Relaxed structures: amorphous SiO2/HfO2 with an oxide layer of 75% Ge and 25% Eu

Each slab has the added oxide between SiO2 below and HfO2 above. Learned potentials melted, quenched and relaxed it. DFT then relaxed only its middle, for up to 12 steps.

A slab (Eu2Ge6Hf24O111Si24), relaxed in r2SCAN:
167
Lattice="10.5 0 0 0 10.5 0 0 0 29" pbc="T T F"
O 7.79 6.24 5.139
O 10.41 6.859 5.129
O 4.939 6.402 5.191
O 6.233 4.165 5.364
O 9.533 4.225 5.469
O 2.525 7.428 5.514
O 0.733 9.463 5.5
O 2.498 0.951 5.679
Si 6.339 5.727 5.694
Si 9.263 5.832 5.721
O 10.414 1.648 5.785
O 7.831 2.153 5.761
Si 0.988 7.881 5.849
O 5.089 1.95 5.923
Si 1.001 0.464 6.127
Si 6.422 2.822 6.231
Si 9.294 2.764 6.195
Si 3.802 6.824 6.306
Si 3.625 1.691 6.59
O 2.949 3.075 7.077
O 3.467 5.588 7.339
O 6.349 5.993 7.301
O 9.305 6.053 7.346
O 4.55 7.909 7.271
O 0.857 7.606 7.452
O 0.977 0.293 7.733
O 1.061 4.887 7.688
O 3.947 0.714 7.824
O 9.174 3.035 7.818
O 6.599 3.22 7.818
O 7.126 8.416 7.776
Si 2.572 4.368 7.951
Si 5.906 7.375 8.006
Si 0.24 6.236 8.081
O 9.079 9.995 8.464
O 6.504 0.295 8.569
Si 7.905 3.385 8.796
Si 7.565 9.588 8.794
Si 4.984 0.645 9.046
Si 0.077 10.201 9.009
O 2.665 4.103 9.525
O 0.587 6.316 9.642
O 5.59 7.293 9.593
O 7.986 4.787 9.714
O 4.967 2.039 9.882
O 8.225 2.265 9.939
O 0.369 8.852 9.887
O 4.423 9.983 10.029
O 0.023 0.838 10.141
O 7.495 8.926 10.291
O 0.226 3.329 10.537
Si 9.669 2.076 10.678
Si 0.204 7.459 10.723
Si 1.808 3.562 10.803
Si 6.403 7.853 10.896
O 2.615 2.199 11.22
Si 8.212 5.567 11.171
O 9.283 6.808 11.17
Si 4.253 2.273 11.331
O 6.905 6.468 11.587
Si 4.45 9.89 11.65
O 4.637 3.783 11.815
O 1.975 4.633 12.012
O 1.11 7.571 12.046
O 5.578 8.751 11.983
O 4.68 0.922 12.199
O 9.236 1.911 12.223
O 3.077 9.297 12.228
O 8.543 4.479 12.343
Ge 3.556 4.927 12.731
O 3.524 6.723 12.791
Si 2.443 7.952 12.877
Si 8.969 3.165 13.219
O 10.404 3.343 13.986
O 7.862 2.754 14.324
O 3.949 4.433 14.294
O 2.107 8.367 14.43
O 1.218 0.704 14.719
Ge 0.564 2.256 15.195
Ge 1.59 9.661 15.544
O 1.872 3.25 15.834
O 7.406 8.76 15.873
Ge 7.961 2.351 16.067
Eu 5.108 4.373 16.082
O 10.475 9.14 16.128
O 9.745 1.939 16.354
Eu 5.309 8.363 16.357
O 7.027 0.945 16.494
Ge 1.63 4.851 16.513
O 0.105 5.637 16.522
O 6.18 6.268 16.5
O 3.024 9.961 16.535
O 3.168 5.692 16.645
Ge 8.871 8.764 16.742
O 7.07 3.64 16.791
O 8.795 7.379 17.902
O 4.845 1.895 18.207
O 5.219 9.822 18.173
O 8.694 9.891 18.171
O 1.495 1.885 18.271
O 1.581 4.594 18.348
O 4.83 7.31 18.3
O 4.975 4.715 18.409
Hf 6.768 5.888 18.417
O 1.562 7.133 18.449
Hf 3.144 0.65 18.487
Hf 6.637 0.877 18.478
O 8.488 1.897 18.525
O 8.545 4.904 18.542
O 1.359 9.957 18.537
Hf 10.295 6.004 18.581
Hf 10.261 0.861 18.717
Hf 3.275 6.066 18.779
O 6.87 7.464 19.747
Hf 1.522 3.277 19.901
Hf 4.935 3.289 19.87
Hf 8.438 3.396 19.895
Hf 1.499 8.544 19.899
Hf 5.059 8.637 19.853
Hf 8.536 8.656 19.872
O 6.644 2.247 20.038
O 3.217 2.163 20.069
O 10.184 7.5 20.062
O 10.281 2.259 20.158
O 3.3 7.513 20.235
O 3.381 10.016 20.176
O 6.81 10.004 20.243
O 3.234 4.728 20.337
O 6.712 4.742 20.293
O 10.365 4.774 20.293
O 10.117 10.071 20.346
O 1.512 3.616 21.963
O 5.01 3.615 21.963
O 8.511 3.615 21.965
O 1.509 8.865 21.965
O 5.012 8.865 21.967
O 8.511 8.865 21.967
O 1.512 0.89 22.159
O 5.014 0.89 22.159
O 8.511 0.889 22.164
O 1.515 6.141 22.157
O 5.011 6.14 22.16
O 8.512 6.138 22.163
Hf 3.262 5.026 22.448
Hf 6.761 5.027 22.448
Hf 10.263 5.027 22.448
Hf 3.262 10.277 22.448
Hf 6.762 10.276 22.453
Hf 10.262 10.276 22.451
Hf 1.513 2.363 23.547
Hf 5.013 2.361 23.547
Hf 8.512 2.361 23.548
Hf 1.514 7.611 23.547
Hf 5.011 7.611 23.549
Hf 8.513 7.611 23.549
O 3.262 3.654 23.92
O 6.758 3.653 23.919
O 10.263 3.653 23.918
O 3.258 8.904 23.919
O 6.761 8.903 23.924
O 10.262 8.901 23.921
O 3.263 1.214 23.973
O 6.761 1.214 23.978
O 10.263 1.214 23.974
O 3.263 6.463 23.976
O 6.76 6.464 23.973
O 10.265 6.461 23.973

A slab (Eu2Ge6Hf24O111Si24), relaxed in r2SCAN:
167
Lattice="10.5 0 0 0 10.5 0 0 0 29" pbc="T T F"
O 7.074 5.351 5.228
O 8.519 3.264 5.299
O 4.987 6.878 5.388
O 9.658 9.838 5.42
O 0.181 1.954 5.567
O 0.359 4.674 5.58
O 10.15 7.222 5.591
O 5.812 2.971 5.666
O 3.707 4.437 5.703
O 2.232 6.563 5.658
O 7.643 7.976 5.669
Si 7.146 3.866 5.897
Si 6.57 6.749 5.878
Si 9.993 3.36 5.991
Si 3.713 6.039 6.051
Si 9.18 8.419 6.095
Si 0.029 0.477 6.219
Si 0.732 6.16 6.16
O 3.584 1.677 6.311
Si 4.358 3.107 6.4
O 1.559 10.446 6.428
Si 2.772 0.63 7.27
O 7.267 3.893 7.521
O 6.54 6.491 7.467
O 9.819 3.483 7.602
O 9.779 0.637 7.664
O 3.912 6.239 7.655
O 9.44 8.628 7.714
O 0.684 6.24 7.79
O 3.672 9.899 7.871
O 4.418 3.445 7.97
O 2.139 1.494 8.498
Si 8.556 4.02 8.476
Si 5.299 6.483 8.479
Si 9.726 9.904 8.74
O 8.817 5.601 8.799
O 5.262 8.021 9.014
Si 10.396 5.92 9.18
Si 4.454 9.4 9.227
Si 4.886 3.815 9.491
O 5.645 5.266 9.464
O 0.67 10.043 9.458
O 5.261 0.19 9.733
Si 1.335 0.994 9.805
O 8.529 3.178 9.827
O 8.619 9.666 9.901
O 0.331 4.553 9.992
O 5.846 2.649 10.077
O 0.187 7.087 10.28
O 0.253 1.988 10.404
O 3.653 4.182 10.514
O 3.529 8.982 10.5
Si 9.941 3.34 10.624
Si 5.758 1.228 10.905
O 2.35 0.753 11.035
Si 7.928 9.551 11.387
O 7.063 0.42 11.465
Si 2.694 9.784 11.594
Si 0.981 7.289 11.697
O 7.159 8.117 11.748
O 2.274 6.33 11.795
O 1.404 8.858 11.849
Ge 3.732 5.321 11.885
O 5.188 6.337 11.919
O 9.524 3.577 12.133
O 4.876 1.547 12.193
O 9.044 9.715 12.546
O 7.78 5.579 12.586
Si 6.627 6.768 12.57
O 10.434 7.251 12.97
O 3.282 10.1 13.09
Si 8.535 4.261 13.227
O 3.656 4.37 13.304
Ge 9.919 8.781 13.711
Eu 3.797 2.33 13.844
O 7.493 3.23 13.877
O 6.345 7.046 14.163
O 0.528 10.047 14.314
O 9.709 4.54 14.358
Ge 2.234 9.704 14.445
O 1.506 2.745 14.676
O 2.312 8.023 14.73
Si 0.567 4.074 15.064
O 9.051 8.331 15.158
O 1.479 5.357 15.34
O 2.808 0.421 15.588
Eu 7.233 2.437 15.848
O 4.971 2.749 15.879
O 4.333 5.47 16.025
Hf 2.75 6.666 16.048
Hf 6.096 6.671 16.05
O 8.031 0.385 16.219
O 7.371 4.91 16.391
Ge 8.363 9.23 16.519
Hf 1.545 1.807 16.58
O 0.122 3.437 16.553
O 4.379 8.039 16.565
O 7.086 8.107 16.977
Hf 4.621 3.958 17.396
O 0.057 0.805 17.635
O 2.557 3.356 17.553
Hf 3.986 9.694 17.733
O 5.543 0.402 17.808
O 2.029 6.109 17.868
O 2.016 8.86 17.864
O 9.498 8.895 17.943
O 2.662 0.846 18.011
O 9.373 5.883 18.026
O 6.54 3.166 18.107
O 5.826 5.747 18.062
Ge 7.728 4.743 18.184
Hf 0.521 4.619 18.291
Ge 0.554 9.666 18.531
O 9.027 3.485 18.616
O 4.399 3.051 19.31
O 4.213 8.374 19.258
Hf 5.894 1.548 19.355
Hf 9.603 1.749 19.416
Hf 2.71 2.072 19.547
O 0.832 2.962 19.473
Hf 5.803 7.098 19.542
Hf 2.399 7.197 19.525
Hf 9.214 7.293 19.493
O 7.494 8.164 19.735
O 7.788 0.924 19.806
O 0.55 8.257 19.761
O 7.62 5.592 19.856
O 0.611 0.351 19.953
O 4.154 0.568 20.015
O 0.733 5.708 19.985
O 4.036 5.95 20.012
O 2.409 1.661 21.58
O 5.914 1.657 21.58
O 9.411 1.66 21.583
O 2.408 6.912 21.582
O 5.913 6.908 21.577
O 9.414 6.909 21.577
O 2.412 4.382 21.777
O 5.912 4.38 21.77
O 9.413 4.381 21.779
O 2.411 9.633 21.779
O 5.913 9.63 21.773
O 9.411 9.632 21.774
Hf 0.66 0.247 22.066
Hf 4.163 0.245 22.062
Hf 7.662 0.247 22.064
Hf 0.662 5.497 22.065
Hf 4.162 5.496 22.061
Hf 7.663 5.495 22.06
Hf 2.412 2.909 23.166
Hf 5.912 2.91 23.163
Hf 9.411 2.909 23.169
Hf 2.411 8.16 23.167
Hf 5.912 8.158 23.163
Hf 9.411 8.159 23.163
O 0.661 1.615 23.541
O 4.161 1.613 23.535
O 7.662 1.615 23.539
O 0.66 6.864 23.54
O 4.164 6.862 23.535
O 7.663 6.864 23.533
O 0.662 4.058 23.593
O 4.163 4.055 23.588
O 7.658 4.057 23.59
O 0.659 9.307 23.591
O 4.163 9.304 23.59
O 7.661 9.306 23.59

A slab (Eu2Ge6Hf24O111Si24), relaxed in r2SCAN:
167
Lattice="10.5 0 0 0 10.5 0 0 0 29" pbc="T T F"
O 1.726 0.815 5.28
O 8.563 4.352 5.334
O 8.873 7.211 5.413
O 9.904 9.843 5.401
O 4.494 1.259 5.479
O 7.326 1.817 5.604
O 9.898 2.016 5.638
O 2.766 3.223 5.661
Si 0.227 0.651 5.942
O 5.592 3.574 5.885
O 6.58 5.995 5.942
Si 2.967 1.622 5.972
Si 8.563 2.838 6.019
Si 8.208 5.837 5.989
Si 5.797 2.002 6.147
O 1.761 5.754 6.166
Si 9.53 8.482 6.229
Si 2.728 4.519 6.615
Si 5.654 4.928 6.751
O 0.451 7.987 6.783
O 4.114 5.325 6.876
Si 1.43 6.865 7.317
O 8.553 8.902 7.442
O 0.432 0.506 7.558
O 2.876 1.287 7.566
O 8.455 3.114 7.633
O 8.64 5.703 7.56
O 5.712 1.647 7.718
O 2.737 7.598 7.947
O 2.188 3.916 8.03
O 6.353 4.644 8.197
Si 7.969 4.474 8.407
Si 1.719 0.686 8.541
O 0.811 6.047 8.569
Si 8.082 9.222 8.94
O 6.681 10.021 8.86
O 2.428 9.871 9.033
Si 5.872 0.897 9.154
Si 1.724 4.864 9.254
Si 2.866 8.407 9.311
O 9.174 10.233 9.661
O 4.44 0.77 9.948
O 0.952 1.229 9.863
O 8.526 4.665 9.877
O 7.994 7.884 9.892
O 4.359 8.24 9.917
O 2.945 5.565 10.127
O 6.769 1.645 10.284
O 1.001 4.004 10.389
Si 9.982 0.868 10.509
O 9.208 2.28 10.528
O 1.83 7.879 10.458
Si 8.746 3.69 11.136
Si 2.448 6.628 11.261
Si 7.784 7.595 11.498
Si 4.795 8.228 11.487
Si 4.212 0.665 11.584
O 6.187 7.524 11.726
Si 6.644 2.106 11.843
O 7.259 3.619 11.835
Si 0.931 4.324 11.988
O 4.879 9.738 12.013
O 10.118 0.459 12.08
O 2.698 0.688 12.121
O 5.092 1.875 12.234
O 9.856 4.12 12.233
O 1.322 5.94 12.203
O 8.28 6.21 12.211
O 3.627 7.27 12.21
O 8.456 8.814 12.296
O 1.939 3.493 12.895
O 7.624 1.439 12.989
Ge 9.749 9.606 13.147
O 0.934 9.016 13.171
Ge 2.072 10.446 13.622
Ge 8.115 5.738 13.925
Ge 7.873 2.52 14.392
O 8.583 4.126 14.432
Eu 2.259 7.419 14.403
O 3.22 9.446 14.389
Si 2.363 3.878 14.469
O 3.005 5.343 14.471
O 1.082 0.994 14.585
O 6.491 6.023 14.552
O 6.257 2.924 14.826
O 9.335 6.664 14.766
O 9.319 9.482 14.837
O 3.356 2.749 15.119
O 0.959 3.775 15.284
O 8.84 1.668 15.562
Hf 0.347 2.057 16.081
O 3.86 7.502 16.066
Hf 9.527 8.01 16.149
Hf 4.984 2.721 16.22
Hf 5.484 6.37 16.172
O 1.036 8.009 16.325
O 5.35 0.821 16.645
O 7.297 7.847 16.563
O 4.412 4.685 16.82
O 0.271 0.537 17.438
Hf 2.665 7.953 17.645
O 9.42 2.995 17.67
O 6.7 3.115 17.741
O 6.627 5.785 17.741
Eu 8.02 1.071 17.77
O 1.518 2.912 17.75
O 9.467 6.303 17.828
O 1.936 5.978 17.93
O 9.104 9.109 18.072
Hf 2.925 4.224 18.219
Hf 8.291 4.595 18.188
Ge 7.469 8.402 18.227
O 3.121 9.785 18.212
Hf 4.769 0.327 18.407
O 4.215 2.349 18.414
O 6.473 9.794 18.357
O 4.295 7.225 18.614
Hf 0.331 10.141 19.194
Hf 0.212 2.7 19.35
Hf 0.416 6.121 19.261
Ge 5.713 3.05 19.425
Hf 5.609 6.156 19.446
O 1.151 8.094 19.426
O 9.405 1.065 19.582
O 6.368 1.38 19.631
O 4.478 4.458 19.598
O 9.626 4.527 19.668
O 7.116 7.593 19.741
O 1.514 1.102 19.864
O 1.636 4.447 19.853
O 6.978 4.431 19.866
O 0.386 2.806 21.46
O 5.635 2.806 21.466
O 0.384 6.307 21.462
O 5.633 6.308 21.467
O 0.383 9.805 21.461
O 5.632 9.807 21.467
O 2.914 2.807 21.66
O 8.163 2.807 21.664
O 2.912 6.306 21.661
O 8.161 6.309 21.665
O 2.911 9.807 21.661
O 8.16 9.807 21.664
Hf 1.8 1.057 21.944
Hf 1.801 4.555 21.945
Hf 1.799 8.056 21.945
Hf 7.049 1.058 21.952
Hf 7.051 4.557 21.951
Hf 7.048 8.058 21.954
Hf 9.638 2.806 23.048
Hf 9.637 6.307 23.048
Hf 9.636 9.806 23.048
Hf 4.386 2.805 23.051
Hf 4.384 6.305 23.051
Hf 4.383 9.806 23.051
O 0.431 1.057 23.416
O 5.68 1.056 23.424
O 0.432 4.554 23.416
O 5.681 4.556 23.421
O 0.432 8.057 23.419
O 5.679 8.056 23.426
O 3.239 1.057 23.474
O 8.491 1.058 23.477
O 3.24 4.556 23.475
O 8.493 4.559 23.476
O 3.239 8.056 23.473
O 8.492 8.059 23.477

A slab (Eu2Ge6Hf24O111Si24), relaxed in r2SCAN:
167
Lattice="10.5 0 0 0 10.5 0 0 0 29" pbc="T T F"
O 0.976 9.902 5.246
O 9.453 1.031 5.254
O 2.692 1.472 5.266
O 3.424 9.337 5.439
O 3.265 4.152 5.489
O 4.354 6.725 5.512
O 9.105 8.671 5.453
O 8.498 3.562 5.635
Si 9.963 10.041 5.765
O 0.69 3.065 5.884
O 5.934 4.643 5.924
Si 2.359 10.477 5.861
Si 9.647 2.476 6.049
Si 2.338 2.895 6.016
O 8.193 6.123 5.979
Si 4.397 5.188 6.127
Si 4.208 8.184 6.259
Si 7.524 4.675 6.364
O 5.645 8.907 6.537
Si 8.807 7.499 6.586
O 10.143 7.243 7.449
O 9.979 10.101 7.388
O 2.252 0.192 7.493
O 9.347 2.107 7.612
O 2.799 2.696 7.573
O 3.351 7.867 7.612
O 7.481 0.161 7.739
O 3.961 5.355 7.695
O 7.769 8.031 7.693
Si 6.704 9.219 7.723
O 7.533 4.379 7.95
Si 9.003 0.622 8.169
Si 2.952 1.328 8.438
Si 3.072 6.487 8.448
O 1.5 6.109 8.581
O 4.458 0.77 8.701
Si 0.092 6.81 8.986
O 5.878 9.134 9.122
Si 6.677 3.993 9.312
O 5.115 3.486 9.523
O 9.375 5.941 9.602
O 9.08 0.563 9.761
O 7.609 2.78 9.765
O 2.705 1.993 9.915
O 3.625 6.728 9.937
Si 5.301 10.44 9.865
O 6.869 5.319 10.214
O 0.477 7.75 10.319
Si 3.857 3.034 10.517
O 6.576 0.636 10.631
Si 7.968 1.451 10.562
Si 8.28 5.837 10.817
O 3.033 4.352 10.954
O 4.296 10.158 11.107
Si 3.433 5.899 11.307
O 8.064 7.164 11.698
O 4.483 2.226 11.805
O 8.828 4.634 11.773
O 8.76 1.943 11.856
Si 0.873 7.648 11.913
O 2.109 6.538 12.108
O 4.708 5.903 12.219
Si 4.194 0.713 12.357
O 1.182 9.137 12.461
Si 9.252 3.323 12.554
O 2.732 0.661 12.984
O 0.344 3.469 13.02
O 10.356 6.957 13.011
O 5.235 0.27 13.546
Hf 8.377 7.398 13.647
Si 1.498 10.302 13.569
O 0.315 0.878 13.759
O 6.503 8.229 13.976
O 8.736 3.036 14.069
O 7.48 5.688 14.17
Eu 5.192 6.136 14.249
Eu 1.062 5.321 14.273
O 3.918 8.063 14.298
O 8.972 9.145 14.482
Ge 5.216 9.287 14.481
Ge 10.302 2.322 14.615
O 3.207 4.935 15.008
O 1.852 9.693 15.02
O 9.275 1.247 15.745
O 0.417 3.527 15.785
O 9.254 6.443 15.801
O 1.342 7 15.79
O 7.213 3.716 15.924
Ge 8.778 10.032 15.923
Ge 7.736 5.455 16.017
Hf 2.817 8.342 16.053
O 6.38 6.604 16.241
O 4.765 9.584 16.203
O 7.184 0.364 16.424
Ge 7.715 2.164 16.527
Si 3.528 5.042 16.599
O 3.934 6.636 16.834
O 4.799 4.062 16.955
O 9.449 9.096 17.238
Hf 10.498 7.325 17.31
O 2.293 4.744 17.636
O 8.943 2.587 17.73
O 1.731 8.56 17.788
O 1.437 1.934 17.922
O 7.562 5.419 17.945
O 6.391 2.06 17.984
Hf 0.311 3.511 18.003
O 6.989 8.758 17.98
Hf 5.658 10.3 18.044
O 10.298 5.481 18.122
Hf 5.898 6.989 18.157
Ge 5.498 3.682 18.604
O 3.854 0.333 18.734
O 4.602 8.48 18.76
O 4.871 5.474 19.105
O 9.575 7.461 19.295
Hf 2.599 1.72 19.433
O 4.035 3.18 19.445
O 9.222 0.299 19.476
Hf 8.187 1.971 19.536
Hf 2.771 8.93 19.456
Hf 8.343 9.05 19.459
Hf 2.924 5.174 19.564
Hf 8.697 5.554 19.556
O 9.454 3.626 19.768
O 6.705 0.103 19.864
O 6.773 3.631 19.923
O 1.584 3.661 19.936
O 2.094 7.01 19.922
O 7.052 7.042 19.954
O 1.664 0.017 20.056
O 2.825 1.847 21.606
O 8.076 1.846 21.608
O 2.825 5.341 21.604
O 8.075 5.343 21.609
O 2.824 8.846 21.602
O 8.073 8.844 21.607
O 0.297 1.85 21.802
O 5.547 1.842 21.796
O 0.296 5.345 21.8
O 5.547 5.339 21.801
O 0.296 8.846 21.802
O 5.546 8.84 21.798
Hf 1.412 0.097 22.088
Hf 6.663 0.092 22.089
Hf 1.415 3.597 22.09
Hf 6.665 3.591 22.089
Hf 1.41 7.095 22.086
Hf 6.661 7.091 22.09
Hf 4.079 1.841 23.19
Hf 9.328 1.846 23.193
Hf 4.076 5.338 23.19
Hf 9.328 5.343 23.193
Hf 4.074 8.84 23.187
Hf 9.324 8.844 23.192
O 2.781 0.092 23.561
O 5.223 0.091 23.611
O 8.031 0.095 23.564
O 10.473 0.096 23.614
O 2.784 3.595 23.566
O 5.226 3.587 23.615
O 8.033 3.595 23.566
O 10.476 3.597 23.619
O 2.78 7.096 23.557
O 5.221 7.089 23.613
O 8.03 7.097 23.564
O 10.472 7.093 23.615

A slab (Eu2Ge6Hf24O111Si24), relaxed in r2SCAN:
167
Lattice="10.5 0 0 0 10.5 0 0 0 29" pbc="T T F"
O 9.097 1.572 5.224
O 8.231 4.339 5.313
O 7.171 6.848 5.315
O 8.261 9.441 5.37
O 0.413 10.182 5.614
Si 9.341 0.075 5.875
Si 8.939 3.014 6.016
O 5.529 4.785 5.985
Si 7.1 5.345 5.995
Si 7.196 8.347 6.002
O 5.653 8.899 6.02
O 3.192 10.084 5.965
O 5.599 0.946 6.199
O 2.897 3.779 6.438
O 10.487 3.394 6.527
Si 4.717 10.113 6.585
Si 1.708 10.411 6.597
O 1.726 1.472 7.036
O 7.702 2.66 7.04
Si 4.393 4.19 7.043
Si 1.526 3.075 7.101
Si 6.295 1.896 7.337
O 9.164 0.213 7.493
O 7.702 8.119 7.532
O 7.541 5.536 7.554
O 5.116 2.912 7.739
O 1.435 9.415 7.854
O 4.487 10.1 8.194
O 4.138 5.215 8.276
O 6.744 0.899 8.528
Si 7.386 6.855 8.498
O 1.603 3.578 8.634
Si 8.28 0.438 8.814
O 5.848 6.997 8.997
Si 0.343 9.691 9.243
O 8.924 1.791 9.504
Si 5.064 5.669 9.526
O 9.152 9.67 9.515
O 3.242 8.124 9.594
O 8.428 6.641 9.704
Si 4.131 9.502 9.675
O 0.715 0.665 9.915
O 6.132 4.497 9.941
O 1.518 5.853 9.946
Si 1.533 4.211 10.101
O 0.749 8.399 10.122
Si 1.982 7.377 10.342
O 5.56 9.159 10.323
Si 10.192 1.823 10.529
O 3.397 0.083 10.707
O 0.281 3.341 10.702
O 4.248 5.958 10.909
O 2.809 3.857 11.058
Si 8.341 6.685 11.318
O 7.295 0.166 11.383
Si 6.585 4.165 11.483
Si 6.534 9.258 11.586
O 7.346 2.784 11.663
O 7.559 8.036 11.695
O 7.52 5.418 11.934
O 9.839 6.624 11.945
O 2.313 7.315 11.929
O 9.55 1.41 11.972
Si 3.804 4.762 11.979
Si 7.937 1.395 12.227
Si 3.033 0.454 12.255
O 5.215 4.071 12.357
O 1.826 1.532 12.626
O 5.599 9.218 12.888
O 4.344 1.012 13.044
O 2.453 9.615 12.993
Si 2.531 8.058 13.328
O 3.083 5.144 13.374
Ge 10.203 6.886 13.634
O 7.619 1.155 13.774
O 9.303 8.305 14.061
O 0.081 5.258 14.242
O 1.359 7.391 14.268
O 3.795 7.752 14.303
Ge 1.442 1.671 14.364
Ge 5.282 8.649 14.479
Ge 4.397 1.152 14.824
Hf 1.898 5.134 14.939
O 10.415 1.185 15.004
O 1.643 3.26 15.111
O 6.5 7.611 15.066
O 2.7 0.753 15.212
O 8.361 3.518 15.193
O 5.124 2.621 15.291
Hf 8.435 1.49 15.524
O 5.214 10.126 15.517
Hf 8.229 8.292 15.781
O 9.09 6.485 15.865
O 8.775 10.125 16.039
Ge 8.515 4.898 16.15
O 1.729 5.175 17.157
O 7.023 1.333 17.287
O 7.2 4.91 17.328
Eu 0.286 10.271 17.314
O 9.513 1.837 17.393
Eu 5.485 3.225 17.389
O 4.366 1.255 17.544
O 9.732 4.808 17.51
O 1.617 8.267 17.48
O 9.583 8.296 17.48
O 7.029 8.636 17.519
O 4.519 5.38 17.602
O 1.629 1.639 17.653
O 4.516 8.291 17.663
Hf 5.55 10.171 17.808
Hf 0.396 3.176 17.935
Hf 0.274 6.735 17.864
Ge 5.213 6.816 18.353
Hf 3.026 1.377 19.044
Hf 8.155 1.501 19.02
O 3.905 3.267 19.072
Hf 2.939 5.006 19.061
Hf 2.818 8.537 19.076
Hf 8.252 8.568 19.075
O 9.274 10.299 19.092
Hf 8.2 4.832 19.158
O 9.216 6.655 19.264
O 4.09 10.11 19.302
O 9.373 3.201 19.406
O 6.645 6.705 19.405
O 6.807 3.246 19.458
O 1.458 3.499 19.542
O 1.421 6.653 19.496
O 1.571 10.19 19.466
O 6.747 10.298 19.496
O 3.925 6.768 19.613
O 2.603 1.496 21.156
O 7.855 1.503 21.163
O 2.605 4.999 21.157
O 7.855 4.993 21.163
O 2.604 8.497 21.161
O 7.854 8.498 21.162
O 0.076 1.497 21.352
O 5.327 1.499 21.352
O 0.077 4.999 21.354
O 5.327 4.997 21.355
O 0.076 8.498 21.355
O 5.328 8.497 21.356
Hf 1.191 3.248 21.638
Hf 6.445 3.248 21.648
Hf 1.192 6.749 21.643
Hf 6.441 6.746 21.645
Hf 1.192 10.248 21.642
Hf 6.442 10.249 21.643
Hf 3.855 1.496 22.741
Hf 9.108 1.497 22.746
Hf 3.855 4.995 22.744
Hf 9.107 4.996 22.747
Hf 3.856 8.496 22.745
Hf 9.107 8.497 22.746
O 2.561 3.248 23.111
O 7.812 3.25 23.125
O 2.561 6.748 23.119
O 7.812 6.749 23.118
O 2.561 10.252 23.116
O 7.812 10.251 23.116
O 5.003 3.245 23.17
O 10.255 3.246 23.167
O 5.003 6.746 23.17
O 10.254 6.747 23.169
O 5.002 10.247 23.167
O 10.254 10.248 23.169
